Relaxed structures: amorphous Ge27As22Se27Te24

A learned potential made each cell by melting and quenching, and DFT then relaxed it at 0 K.

A cell of the glass, with its volume free (22 As, 27 Ge, 27 Se and 24 Te atoms), relaxed in r2SCAN+rVV10:
100
Lattice="14.5206 0 0 0 14.5206 0 0 0 14.5206" pbc="T T T"
Ge 6.71 1.726 0.079
As 11.013 3.34 0.283
Se 4.356 2.03 0.409
As 5.396 12.646 0.353
Ge 3.593 14.314 0.411
Te 0.136 2.143 0.745
Se 8.152 6 0.667
As 4.079 5.151 0.907
Te 7.026 9.663 1.264
Ge 11.028 9.641 1.354
Te 13.627 9.396 1.629
As 1.141 5.292 1.716
Ge 9.176 4.109 1.761
Se 10.277 11.831 2.029
As 12.7 3.303 2.113
As 13.19 5.764 2.072
As 4.337 7.269 2.078
Se 7.587 2.419 2.204
Ge 8.168 7.618 2.399
Se 2.353 13.823 2.376
Te 6.223 13.463 2.708
Ge 1.403 1.429 2.932
Te 1.826 7.546 2.899
Se 10.434 8.012 3
Ge 7.006 11.124 3.431
Se 10.534 0.389 3.493
Se 3.185 2.936 3.593
As 5.241 5.734 3.846
As 9.375 11.142 4.13
Te 10.098 4.633 4.175
Se 7.305 6.879 4.492
Se 2.004 10.988 4.612
Te 14.471 0.245 4.717
Ge 10.678 2.225 4.98
Te 5.58 9.624 5.016
Te 12.571 10.625 5.068
Ge 9.947 13.303 5.171
As 3.559 6.579 5.532
Ge 2.605 4.14 5.612
Te 14.36 4.587 5.615
Te 6.488 3.127 5.684
Ge 13.134 2.182 5.798
Te 4.101 13.821 5.85
Ge 3.905 11.256 6.085
Ge 0.369 10.436 6.173
As 12.075 12.839 6.369
Ge 8.767 2.15 6.558
Se 0.684 8.136 6.692
Te 8.279 14.119 6.974
Te 9.831 9.419 7.303
As 2.698 2.261 7.357
Ge 5.149 2.174 7.713
Se 4.773 6.361 7.651
Se 13.523 1.853 8.144
Se 0.447 11.803 8.111
As 5.234 14.228 8.15
Se 7.504 10.061 8.2
Se 9.431 3.524 8.336
As 14.196 4.167 8.323
Ge 11.32 11.448 8.284
Te 3.988 10.585 8.645
Se 12.207 6.744 8.765
Ge 14.047 8.301 8.768
As 2.111 4.087 8.921
Ge 3.704 8 9.056
Te 2.949 0.175 9.366
As 13.4 10.649 9.491
As 10.647 8.278 9.704
Ge 10.032 1.619 9.794
Se 5.659 3.113 9.889
Se 8.794 6.829 9.901
Te 9.692 12.47 10.027
Ge 7.457 8.783 10.289
Te 1.425 7.43 10.354
Se 1.588 2.899 10.911
Ge 7.653 1.832 11.031
Se 11.28 3.137 11.206
Te 5.159 8.004 11.248
Te 13.67 13.994 11.221
Ge 3.863 1.8 11.355
Se 6.563 14.231 11.642
Se 3.695 12.401 11.943
Ge 11.377 12.894 11.927
As 1.678 11.042 11.985
Te 13.868 4.8 12.544
Te 8.059 9.937 12.588
Se 12.21 10.817 12.74
Se 11.486 7.313 12.751
As 2.371 14.24 12.811
Ge 12.237 1.652 12.896
Se 7.541 3.259 13.012
Te 3.33 5.77 13.058
As 0.398 12.795 13.265
Se 10.425 14.485 13.365
Ge 10.443 9.321 13.488
As 0.038 8.611 13.787
As 7.282 13.904 13.931
Ge 0.946 6.259 13.995
Te 2.326 9.808 14.187
Ge 12.136 5.532 14.337

A cell of the glass, with its volume free (22 As, 27 Ge, 27 Se and 24 Te atoms), relaxed in r2SCAN+rVV10:
100
Lattice="14.4713 0 0 0 14.4713 0 0 0 14.4713" pbc="T T T"
Ge 13.852 6.414 0.133
Ge 12.198 9.673 0.324
Ge 3.324 0.051 0.449
Se 7.254 6.255 0.388
Te 7.21 0.648 0.491
As 0.994 13.577 0.451
Ge 5.633 7.864 1.041
Se 10.558 8.144 1.122
Te 12.727 1.211 1.262
As 0.252 2.912 1.409
As 9.441 11.63 1.525
Se 7.003 9.705 1.738
As 11.493 12.959 1.785
Te 5.225 3.801 1.932
Ge 1.898 5.404 1.946
As 13.212 11.157 2.039
Ge 5.021 10.856 2.233
Ge 7.999 13.44 2.29
Ge 3.596 7.403 2.486
Ge 7.312 5.239 2.605
Te 9.552 3.89 2.673
Te 14.073 6.704 2.658
As 3.616 0.313 2.943
Ge 1.539 1.62 3.126
As 9.97 9.091 3.316
Se 3.37 9.686 3.465
Se 5.966 12.73 3.479
As 5.386 1.898 3.677
Se 9.168 0.235 3.926
As 12.575 0.997 3.919
As 6.782 7.19 4.132
Te 12.336 9.946 4.114
As 11.205 13.393 4.183
Te 0.315 14.102 4.298
Te 4.493 6.208 4.715
Se 1.77 3.384 4.765
Se 10.45 7.24 4.836
Ge 10.15 3.698 5.224
Te 12.681 4.355 5.24
Ge 3.885 2.618 5.574
Se 8.769 11.074 5.661
Ge 8.367 6.862 5.98
Ge 6.477 11.713 6.058
Se 0.522 10.652 6.261
Se 3.441 0.509 6.644
Te 10.605 1.516 6.694
Se 8.519 4.594 6.729
Te 3.906 8.974 6.829
As 2.739 11.355 6.803
Se 0.673 5.838 6.985
Te 7.1 14.275 6.959
Ge 9.63 12.836 7.225
As 0.141 1.481 7.334
As 4.579 4.314 7.311
Se 11.723 9.923 7.513
As 12.617 3.027 7.556
As 8.11 8.6 7.78
Se 11.401 6.219 8.07
Ge 2.27 4.595 8.244
Ge 13.91 10.268 8.367
Ge 13.652 6.436 8.798
Ge 10.429 8.288 8.804
Te 13.243 14.172 8.801
Ge 3.27 1.333 8.885
As 5.278 2.786 9.095
Se 6.275 11.233 9.195
Ge 2.407 11.914 9.226
Ge 5.8 13.592 9.172
As 1.234 2.611 9.329
Ge 4.329 8.463 9.318
Se 9.977 11.746 9.533
Te 6.729 7.281 9.601
Se 0.053 8.42 9.751
As 0.025 12.119 9.926
Te 2.881 6.252 10.322
As 3.612 13.833 10.27
Te 9.65 3.815 10.604
Ge 7.984 12.148 10.629
Se 3.08 10.098 10.694
Se 7.311 14.424 10.823
Te 13.732 4.929 10.895
Te 4.77 4.361 11.153
Te 10.551 8.143 11.384
Ge 11.314 5.621 11.587
Te 0.304 0.178 12.642
Se 7.802 11.039 12.701
Se 10.241 14.352 12.715
Te 8.152 3.38 12.831
Se 11.732 11.214 13.009
Te 4.637 8.841 13.298
Se 13.668 8.443 13.401
As 1.042 2.573 13.459
Ge 9.65 12.206 13.629
Se 4.92 13.175 13.707
Se 3.392 2.143 13.766
Te 11.789 4.832 14.043
Se 1.563 5.771 13.962
Te 1.478 11.14 14.11
As 9.554 1.59 14.307
Ge 4.019 11.117 14.457

A cell of the glass, with its volume free (22 As, 27 Ge, 27 Se and 24 Te atoms), relaxed in r2SCAN+rVV10:
100
Lattice="14.3513 0 0 0 14.3513 0 0 0 14.3513" pbc="T T T"
Se 12.496 13.704 0.196
As 3.803 3.051 0.354
Se 3.471 8.249 0.624
Te 0.567 10.492 0.6
Te 5.252 5.273 0.761
Te 7.27 8.806 0.934
Ge 7.963 2.187 1.178
Se 1.821 0.132 1.331
Ge 0.298 2.057 1.268
As 13.372 7.202 1.509
As 6.123 13.22 1.554
Te 1.806 4.131 1.732
Ge 10.145 5.175 1.727
Se 10.959 10.38 1.678
Se 12.539 4.996 1.813
As 4.061 11.764 1.794
Te 5.971 1.27 2.639
Ge 5.866 10.216 2.616
Ge 12.309 14.073 2.58
As 9.537 3.069 2.837
Ge 11.574 8.334 2.834
Te 9.846 13.653 3.068
Se 9.621 6.994 3.168
As 13.152 1.935 3.256
Se 13.659 12.309 3.486
Te 6.995 12.197 3.827
Te 7.418 4.165 4.015
As 2.94 11.898 4.036
Se 5.046 8.611 4.148
Te 1.392 7.114 4.223
As 2.426 1.257 4.273
Ge 10.959 11.614 4.626
As 0.426 4.957 5.037
As 0.134 1.347 5.274
Te 12.392 8.731 5.278
As 3.945 13.826 5.315
Te 4.556 5.189 5.546
As 3.743 10.023 5.525
Ge 13.765 13.334 5.633
Se 8.881 10.553 5.685
Te 11.266 4.505 5.818
Te 2.554 3.34 6.057
Ge 8.83 3.745 6.174
As 9.889 8.525 6.353
Se 9.38 1.454 6.488
Se 11.631 13.114 6.571
As 0.843 11.715 6.798
As 11.61 2.181 7.127
Se 5.674 1.787 7.207
Ge 5.403 10.831 7.224
Ge 0.078 5.669 7.432
Se 6.912 12.693 7.387
Ge 2.733 13.132 7.408
Ge 5.689 4.127 7.683
Te 1.845 7.554 7.817
Te 6.354 8.483 7.945
Se 7.899 4.917 8.025
As 13.265 9.215 8.415
Ge 10.755 9.373 8.53
Se 0.539 3.684 8.741
As 12.296 6.242 8.705
Se 2.397 0.635 8.876
Se 3.8 11.523 8.883
Se 9.846 11.55 9.101
Te 14.14 11.524 9.16
Ge 4.761 0.996 9.321
As 11.043 2.645 9.547
Se 4.453 4.808 9.533
Ge 6.192 13.277 9.604
Te 8.379 0.369 9.984
Ge 12.888 4.199 9.952
As 1.334 7.014 10.335
Te 12.283 0.473 10.361
As 13.292 7.746 10.375
Ge 6.902 9.018 10.42
Te 9.483 8.249 10.772
Ge 4.752 2.87 11.033
Te 2.321 9.252 11.244
Ge 9.996 10.811 11.33
Ge 6.524 11.379 11.293
As 0.038 1.524 11.61
Se 7.155 3.473 11.775
Se 5.83 7.433 11.857
Te 1.216 13.504 11.903
Se 12.191 11.17 12.139
Ge 7.5 1.054 12.292
Te 2.707 3.733 12.397
Te 13.275 4.62 12.507
Se 8.39 11.73 12.761
Te 5.12 0.43 12.907
Se 4.758 11.146 12.875
Ge 1.499 8.228 13.53
As 13.025 2.115 13.614
Ge 5.285 8.931 13.644
Se 12.273 7.664 13.714
Se 9.225 5.522 13.884
Se 9.101 0.765 14.025
Ge 7.319 4.116 14.15
Ge 12.412 9.961 14.194
Ge 0.433 13.091 14.305

A cell of the glass, with its volume free (22 As, 27 Ge, 27 Se and 24 Te atoms), relaxed in r2SCAN+rVV10:
100
Lattice="14.3985 0 0 0 14.3985 0 0 0 14.3985" pbc="T T T"
As 13.446 0.23 0.058
As 12.082 3.865 0.132
Te 7.649 7.547 0.11
Ge 10.22 11.35 0.107
Ge 1.598 8.89 0.349
Ge 5.486 9.026 0.304
Se 5.337 12.992 0.269
As 10.387 0.149 0.684
Se 10.276 5.279 0.838
As 1.366 0.438 0.973
Se 0.886 2.756 1.128
Te 4.004 5.361 1.105
Ge 8.982 9.486 1.225
Se 2.702 11.077 1.487
Ge 11.79 6.936 1.594
Se 7.653 3.126 1.706
Ge 0.367 11.681 1.961
Se 10.94 12.594 2.034
Te 2.304 7.195 2.346
Ge 2.807 3.465 2.396
Se 4.1 1.42 2.507
Ge 9.174 1.427 2.469
Se 10.579 8.616 2.763
Ge 5.514 9.228 2.775
Te 7.484 10.985 2.764
Te 13.43 5.698 3.127
Ge 6.181 2.224 3.337
Te 0.502 13.875 3.336
Se 11.299 2.102 3.364
Te 13.851 9.718 3.359
Ge 3.519 10.311 3.716
Te 7.586 0.199 4.149
Se 6.185 7.356 4.053
Se 1.816 4.175 4.429
Ge 11.582 4.292 4.379
Te 9.504 5.743 4.83
Se 5.763 3.899 4.928
Ge 1.43 9.956 5.03
Ge 1.908 1.726 5.136
Te 4.151 12.371 5.181
Te 11.356 13.477 5.533
Ge 4.089 2.588 6.019
As 9.421 9.941 6.107
Te 4.952 8.259 6.207
As 1.707 12.208 6.169
Te 13.068 3.757 6.424
As 11.689 11.004 6.401
Se 0.863 8.21 6.504
Se 8.577 2.737 6.97
Te 7.887 11.815 7.147
Ge 9.508 4.927 7.298
Se 5.082 0.867 7.435
Se 1.192 1.436 7.54
Se 3.27 4.433 7.458
Ge 9.911 13.576 7.694
As 5.36 6.08 7.756
Se 11.946 7.47 8.13
Ge 9.79 8.621 8.209
As 2.533 8.769 8.171
As 8.108 6.764 8.425
Ge 11.729 4.7 8.488
Te 1.965 11.337 8.595
As 11.536 11.973 8.663
Ge 9.284 1.383 8.833
As 3.121 0.791 8.859
Se 11.669 1.92 9.277
Ge 3.617 3.147 9.494
As 0.781 5.651 9.701
Se 4.535 6.803 9.788
As 8.047 11.491 9.843
As 10.193 10.336 9.97
Ge 7.049 1.013 10.073
Te 6.158 3.592 10.056
Te 6.43 9.453 10.188
As 1.608 7.926 10.395
Ge 12.328 7.437 10.558
Te 0.142 13.711 10.65
Te 8.834 5.711 10.732
Se 13.951 9.154 10.812
Se 5.174 13.095 10.77
As 13.17 5.205 11.07
Te 2.15 4.189 11.363
Te 10.274 13.65 11.462
Ge 11.673 1.453 11.654
As 4.68 10.812 11.7
Te 10.165 7.686 12.028
As 14.042 1.319 12.322
Te 1.489 12.185 12.479
Se 7.355 1.378 12.63
Se 10.511 3.192 12.772
Ge 5.709 3.366 12.847
Ge 5.352 14.372 12.761
Se 3.794 1.73 12.893
Te 3.681 8.092 13.109
Se 12.15 10.761 13.239
As 13.873 5.463 13.519
As 6.332 11.082 13.535
As 8.846 13.215 13.611
Se 13.07 7.647 14.094
Ge 13.852 12.198 14.102

A cell of the glass, with its volume free (22 As, 27 Ge, 27 Se and 24 Te atoms), relaxed in r2SCAN+rVV10:
100
Lattice="14.5605 0 0 0 14.5605 0 0 0 14.5605" pbc="T T T"
Te 9.779 2.446 0.003
Te 5.189 13.003 0.286
Te 4.058 7.108 0.525
As 0.51 7.095 0.558
Ge 1.002 12.7 0.593
Ge 6.949 9.436 0.87
Te 9.395 12.995 1.001
As 11.268 6.727 1.126
Ge 12.71 10.255 1.347
Te 2.089 0.386 1.466
Ge 10.246 10.584 1.595
As 12.336 4.666 1.847
Ge 13.26 7.922 1.994
Ge 6.116 7.486 2.125
Se 7.724 5.717 2.243
Se 13.923 12.076 2.268
Ge 11.889 1.376 2.416
As 10.338 3.322 2.437
As 2.203 7.185 2.382
Te 6.232 11.323 2.446
Te 3.727 3.219 2.956
Ge 9.64 7.016 2.963
Se 7.424 1.238 3.119
Se 14.054 1.836 3.277
Te 2.103 9.665 3.355
Te 9.336 9.497 3.826
Se 3.991 13.752 3.845
Ge 5.191 1.375 3.851
Ge 12.59 5.262 4.219
As 14.126 7.242 4.222
Te 10.959 14.189 4.182
As 5.053 7.498 4.362
As 4.376 9.847 4.65
Ge 13.158 3.04 5.131
Te 10.247 5.739 5.162
Ge 8.18 0.253 5.287
Te 12.761 9.13 5.475
As 7.152 7.421 5.733
Te 0.599 12.213 5.891
Ge 11.407 1.485 6.075
Te 6.605 4.85 6.135
Ge 4.395 13.777 6.189
Se 5.532 1.325 6.289
Se 9.233 2.201 6.523
Se 0.511 3.203 6.494
Se 6.096 12.201 6.75
Se 3.687 9.037 6.971
As 0.249 9.814 7.024
Te 10.889 11.667 7.405
Ge 2.318 13.264 7.535
Ge 11.848 7.157 7.721
Se 12.48 0.442 7.948
Ge 4.794 10.763 8.127
Se 14.293 6.556 8.225
Ge 6.751 7.923 8.158
Ge 14.412 1.768 8.251
Se 3.321 3.426 8.384
Ge 13.04 10.671 8.531
As 6.792 4.213 8.683
As 2.977 5.74 8.698
Se 11.148 4.571 8.834
Se 1.704 0.49 8.948
As 5.397 6.177 9.205
Se 8.904 7.587 9.163
Ge 8.909 5.235 9.533
Se 6.531 9.888 9.456
Te 3.024 11.871 9.599
Te 8.011 13.569 9.658
Se 11.981 8.843 9.824
As 9.883 11.632 9.859
Se 14.431 3.192 10.208
Te 5.251 0.85 10.269
Ge 13.854 7.391 10.363
Te 14.022 12.117 10.378
Ge 4.059 3.248 10.774
Ge 11.506 4.378 11.226
As 2.696 5.404 11.155
Te 11.542 13.145 11.231
Te 1.384 8.614 11.264
As 12.676 2.194 11.509
As 4.902 6.519 11.596
Se 9.178 4.654 11.838
As 5.988 4.353 12.021
Se 2.521 1.491 12.14
Se 12.971 6.076 12.134
Te 8.591 14.554 12.178
Ge 4.597 0.33 12.817
As 6.324 11.798 12.832
As 8.81 12.072 13.164
Se 5.869 9.498 13.295
Se 14.397 13.617 13.286
Se 13.041 10.126 13.561
Ge 0.686 9.176 13.741
Ge 0.845 1.168 13.845
As 13.469 2.738 13.841
Te 2.638 10.869 14.24
Se 5.989 1.714 14.261
As 11.911 0.861 14.518
Te 4.929 4.013 14.47
Se 9.181 9.248 14.496

A cell of the glass, with its volume free (22 As, 27 Ge, 27 Se and 24 Te atoms), relaxed in r2SCAN+rVV10:
100
Lattice="14.5683 0 0 0 14.5683 0 0 0 14.5683" pbc="T T T"
Se 6.305 9.358 0.133
Se 12.068 2.752 0.368
Ge 9.367 13.891 0.615
Se 11.757 13.847 0.838
Se 10.621 6.949 1.027
As 1.157 4.277 1.106
As 9.604 10.405 1.162
As 1.991 11.47 1.173
Se 4.456 12.52 1.22
Se 4.624 6.022 1.419
As 13.75 10.637 1.392
Ge 7.111 5.927 1.803
Ge 11.573 11.78 1.949
Ge 13.71 3.189 2.076
Ge 5.923 10.691 2.079
Se 1.217 13.423 2.352
As 1.366 7.791 2.545
Ge 10.43 5.156 2.691
As 13.562 8.497 2.682
As 8.008 13.676 2.673
As 8.139 11.253 3.021
Ge 3.448 13.667 3.114
Se 4.017 1.386 3.187
Ge 2.226 9.962 3.212
Te 6.856 3.689 3.337
As 10.387 7.658 3.288
Se 14.144 1.422 3.534
Se 12.764 4.806 3.624
Te 10.254 1.936 3.754
Te 7.804 7.511 4.032
Te 4.669 9.6 4.054
Se 1.929 4.49 4.175
Se 11.484 12.266 4.293
Ge 9.826 14.037 4.27
Ge 1.497 6.786 4.784
As 13.54 9.529 4.938
Ge 8.737 5.095 5.041
Ge 12.545 2.584 5.086
Se 1.032 10.743 5.13
Ge 4.035 0.9 5.535
Te 4.182 12.871 5.483
As 5.511 4.066 5.649
As 13.865 7.222 5.872
Se 3.421 7.359 6.032
Ge 1.738 3.773 6.39
Se 1.942 1.441 6.565
Se 5.893 1.869 6.593
Te 8.646 13.654 6.594
Se 7.229 4.929 7.031
Te 10.557 6.337 7.237
Te 8.648 10.123 7.276
Se 14.222 4.301 7.406
As 10.489 11.987 7.393
Te 3.272 5.421 7.909
Se 0.029 8.102 7.994
Te 9.655 2.18 8.242
Te 13.804 0.659 8.584
Ge 0.762 5.97 8.752
Ge 9.35 8.105 8.778
As 11.187 4.249 8.876
Te 4.149 9.748 8.908
As 1.881 11.133 9.14
Se 7.118 7.39 9.307
Te 3.865 0.048 9.445
Ge 11.367 0.532 9.426
Se 12.684 11.605 9.813
As 10.544 12.745 9.773
Te 2.546 3.365 10.136
Se 6.112 3.241 10.391
As 3.467 7.813 10.57
Ge 0.369 1.781 10.776
As 0.751 9.741 10.812
Te 10.51 9.167 10.945
Ge 2.653 12.781 10.874
As 13.461 3.879 10.978
Te 9.963 5.336 10.959
Te 7.705 14.022 10.963
As 0.958 5.286 11.112
Ge 5.58 0.947 11.2
As 6.876 8.784 11.28
Ge 8.2 3.571 11.639
Se 11.439 1.024 11.8
Ge 13.902 11.415 11.894
As 5.339 6.965 11.977
Ge 9.113 1.32 12.145
Ge 2.774 9.554 12.154
Te 4.387 11.591 12.405
Te 0.623 13.598 12.465
Ge 4.917 3.974 12.676
Te 8.882 7.94 12.781
Ge 13.603 3.739 13.403
Te 4.588 1.302 13.494
Se 7.258 4.495 13.595
Te 12.801 9.746 13.669
Te 8.803 11.853 13.707
Se 1.187 2.695 13.858
Se 2.406 8.499 14.22
Ge 4.645 7.666 14.312
Te 14.236 6.055 14.442
Se 8.673 1.451 14.471
